Relaxed surfaces of Mo3GaSi5 (Pnma)

Miller indices refer to the conventional cell with roughly a = 6.2 Å, b = 10.1 Å, c = 8.3 Å. A slab's termination, or an adsorbate's site, needn't be the most stable one. Unless it was free, the lattice is the bulk crystal's, which may come from another functional.

A (102) slab with O added as an adsorbate (Ga12Mo36OSi60), relaxed in RPBE with the first 54 atoms held:
109
Lattice="10.0954 0 0 0 14.9929 0 0 0 24.7513" pbc="T T F"
Si 5.938 11.347 6.497
Si 9.205 11.347 6.497
Ga 7.572 0.012 6.58
Si 2.524 11.39 6.558
Ga 7.572 3.909 6.721
Si 0.823 0.088 6.793
Si 4.224 0.088 6.793
Si 0.859 6.98 6.803
Si 4.188 6.98 6.803
Si 7.572 6.958 6.82
Si 0.85 3.875 6.943
Si 4.198 3.875 6.943
Mo 2.524 2.024 7.275
Mo 5.817 2.008 7.266
Mo 9.326 2.008 7.266
Mo 0.81 9.547 7.316
Mo 4.237 9.547 7.316
Mo 7.572 9.551 7.303
Mo 0.762 12.663 7.891
Mo 4.286 12.663 7.891
Mo 5.827 5.388 7.991
Mo 9.316 5.388 7.991
Mo 7.572 12.627 7.974
Mo 2.524 5.369 8.056
Si 2.524 7.911 8.355
Si 5.88 7.885 8.351
Si 9.263 7.885 8.351
Ga 2.524 14.503 8.715
Si 5.905 14.566 8.672
Si 9.238 14.566 8.672
Ga 2.524 10.821 8.935
Si 5.887 10.798 8.905
Si 9.256 10.798 8.905
Si 7.572 1.552 9.093
Si 0.841 1.545 9.165
Si 4.207 1.545 9.165
Si 5.897 3.309 9.514
Si 9.246 3.309 9.514
Si 2.524 3.308 9.59
Ga 7.572 5.262 10.013
Si 0.84 8.976 10.012
Si 4.207 8.976 10.012
Si 0.838 5.234 10.063
Si 4.209 5.234 10.063
Ga 7.572 8.956 10.068
Si 0.838 12.006 10.374
Si 4.209 12.006 10.374
Si 7.572 11.953 10.406
Mo 0.771 14.539 10.741
Mo 4.277 14.539 10.741
Mo 7.572 14.543 10.685
Mo 5.818 7.113 10.843
Mo 9.325 7.113 10.843
Mo 2.524 7.165 10.823
Mo 0.769 2.831 11.409
Mo 4.279 2.831 11.409
Mo 7.572 2.784 11.425
Mo 5.816 10.397 11.509
Mo 9.327 10.397 11.509
Mo 2.524 10.392 11.563
Si 2.524 12.987 11.849
Si 5.889 12.934 11.873
Si 9.254 12.934 11.873
Ga 2.524 0.993 12.186
Si 5.889 0.967 12.236
Si 9.254 0.967 12.236
Ga 2.524 4.68 12.235
Si 5.883 4.715 12.184
Si 9.26 4.715 12.184
Si 0.85 6.634 12.737
Si 4.197 6.634 12.737
Si 7.572 6.641 12.659
Si 5.884 8.398 13.086
Si 9.259 8.398 13.086
Si 2.524 8.391 13.156
Ga 7.572 14.084 13.347
Si 0.825 14.158 13.348
Si 4.223 14.158 13.348
Ga 7.572 10.42 13.525
Si 0.869 10.357 13.58
Si 4.178 10.357 13.58
Si 0.824 2.059 13.907
Si 4.223 2.059 13.907
Si 7.572 2.069 13.872
Mo 7.572 4.595 14.183
Mo 0.782 4.555 14.26
Mo 4.266 4.555 14.26
Mo 5.782 12.247 14.348
Mo 9.362 12.247 14.348
Mo 2.524 12.322 14.282
Mo 2.524 0.385 14.948
Mo 5.903 0.416 14.957
Mo 9.24 0.416 14.957
Mo 0.774 7.935 14.984
Mo 4.274 7.935 14.984
Mo 7.572 7.919 14.977
Si 5.894 6.067 15.312
Si 9.249 6.067 15.312
Si 2.524 2.976 15.431
Si 5.91 2.985 15.443
Si 9.233 2.985 15.443
Ga 2.524 6.033 15.529
Si 5.872 9.851 15.456
Si 9.271 9.851 15.456
Ga 2.524 9.932 15.677
Si 0.848 13.587 15.744
Si 4.2 13.587 15.744
Si 7.572 13.233 15.76
O 7.572 14.813 16.37
